Relaxed point defects in ZnGeTeO6 (P42nm)

Each is one defect in a periodic cell, named by the atoms that it adds and removes. Nearby atoms may have rearranged, and its site needn't be the most stable one. Unless it was free, the lattice is the bulk crystal's, which may come from another functional.

One O vacancy (Ge10O59Te10Zn10), relaxed in r2SCAN:
89
Lattice="4.5717 0 -8.961 -4.5717 9.1433 0 18.2866 -13.715 0" pbc="T T T"
Zn 4.572 0.012 -8.953
Zn 4.575 4.579 -8.955
Zn 13.667 -4.624 -8.946
O 7.656 3.083 -8.918
Te 20.569 -11.421 -7.456
Te 15.949 -6.915 -7.496
Te 6.85 -2.273 -7.454
Te 11.448 -2.298 -7.468
O 19.196 -10.058 -7.379
O 17.354 -8.241 -7.393
O 14.656 -5.497 -7.392
O 12.835 -3.635 -7.384
O 10.088 -0.943 -7.394
O 8.315 0.859 -7.387
Te 6.765 2.186 -7.41
O 5.437 3.741 -7.381
O 3.621 5.51 -7.386
O 5.526 -0.798 -7.306
O 3.757 0.957 -7.308
O 19.67 -12.391 -6.063
O 15.075 -7.824 -6.058
O 16.867 -6.013 -6.051
O 12.417 -5.878 -6.053
O 10.507 -3.201 -6.051
O 12.371 -1.353 -6.059
O 3.189 3.243 -6.059
O 1.303 5.956 -6.068
Ge 18.268 -9.149 -5.996
Ge 9.151 -4.553 -6.019
Ge 13.717 -4.581 -5.989
O 7.8 -1.38 -6.048
Ge 4.385 -0.177 -5.971
Ge 9.149 -0.024 -6.023
O 17.427 -8.296 -4.502
Zn 11.592 -6.705 -4.471
O 9.992 -5.46 -4.528
O 14.586 -5.405 -4.488
O 8.314 -3.742 -4.513
O 12.896 -3.7 -4.491
Zn 6.862 -2.315 -4.478
Zn 11.437 -2.28 -4.473
O 5.435 -0.818 -4.549
O 9.984 -0.839 -4.511
O 8.266 0.839 -4.528
O 3.761 0.866 -4.549
Zn 2.29 2.318 -4.477
O 0.841 3.741 -4.509
Zn 15.944 -6.909 -4.448
Te 9.158 -4.592 -2.988
Te 13.752 -4.533 -2.977
Te 4.602 0.022 -2.987
Te 9.127 -0.007 -2.992
O 5.98 1.395 -2.963
Te -0.008 4.579 -2.979
O 16.906 -10.507 -2.891
O 15.069 -7.777 -2.884
O 12.377 -5.913 -2.867
O 5.937 -3.188 -2.905
O 10.521 -3.216 -2.904
O 7.771 -1.386 -2.912
O 1.402 1.391 -2.921
O 3.207 3.197 -2.891
O -1.352 7.786 -2.917
O 14.638 -10.086 -1.589
O 12.774 -8.217 -1.591
O 10.083 -5.52 -1.578
O 14.658 -5.499 -1.588
O 8.22 -3.657 -1.588
O 12.785 -3.631 -1.584
O 5.528 -0.921 -1.598
O 3.675 0.949 -1.603
O 0.931 3.658 -1.592
O -0.946 5.52 -1.577
Ge 11.442 -6.855 -1.532
Ge 6.871 -2.296 -1.516
Ge 11.425 -2.295 -1.511
Ge 2.284 2.287 -1.494
Ge -2.285 6.878 -1.517
O 10.58 -7.729 -0.077
O 1.416 1.407 -0.14
Zn 13.723 -9.148 -0.001
O 15.114 -7.658 -0.017
O 12.284 -6.029 -0.006
O 10.606 -3.167 -0.012
O 6.024 -3.132 -0.041
O 3.11 -1.422 -0.025
O 7.721 -1.448 -0.038
Zn 4.565 -0.023 -0.003
O -1.444 3.126 -0.023
